Crystal record: K3HI2 (P4/mmm)

This crystal was derived from Rb3HBr2 (P4/mmm; itself a randomly generated crystal) by replacing Br by I, then replacing Rb by K.

Method
PBE+D3(BJ): plane-wave DFT (VASP), gave the structure
G0W0@PBE: many-body GW (ABINIT), at the PBE+D3(BJ) geometry
PET-OMat-S+D3(BJ): machine-learned potential, relaxed for itself

Computing times, on virtual CPUs of a shared server
Method | k-points | One run
PBE+D3(BJ) (VASP) | 5×5×2 | not given
r2SCAN+D3(BJ) (GPAW) | 5×5×2 | 86 s on 2 CPUs
HSE06@PBE (GPAW) | 3×3×1 | 23 s on 2 CPUs
G0W0@PBE (ABINIT) | 2×2×1 | not given
PET-OMat-S+D3(BJ) | n/a | under 1 s on 1 CPU
One run is the wall time to compute the 6-atom cell from scratch, at fixed geometry with those k-points, plus any analysis of its bands, orbitals and charges, which differs between methods.

A machine-learned potential finds that this structure, once disturbed, distorts and gains at least 59 meV per atom. The G0W0@PBE k-mesh misses a band edge, which was reached by a step of 0.32 eV along the PBE+D3(BJ) bands. Spin-orbit coupling is left out of the properties listed below, though the crystal holds I. The formation energy's elemental references include the I2 molecule.

Properties
Band gap (eV): PBE+D3(BJ) gives 3.53, G0W0@PBE gives 5.63
Formation energy (eV/atom): PBE+D3(BJ) gives −1.120, PET-OMat-S+D3(BJ) gives −1.131
Volume per atom (Å³): PBE+D3(BJ) gives 41.61, PET-OMat-S+D3(BJ) gives 41.46
Highest TO phonon at Γ (cm⁻¹): PBE+D3(BJ) gives 651, PET-OMat-S+D3(BJ) gives 632

In PBE+D3(BJ) the gap is indirect; the valence edge is mainly H s; the conduction edge is mainly I s and K s. LDA in the program GPAW disagrees on the volume per atom, giving 38.33 Å³.

Stability
At 0 K, PBE+D3(BJ) finds it unstable, with imaginary vibration at the zone centre (down to 84i cm⁻¹).

Structure
The crystal is tetragonal (P4/mmm). Its primitive cell in extended XYZ format, in Å:
6
Lattice="4.7545 0 0 0 4.7545 0 0 0 11.0435" pbc="T T T"
H 2.377 2.377 5.522
I 0 0 2.137
I 0 0 8.907
K 2.377 2.377 2.722
K 0 0 5.522
K 2.377 2.377 8.322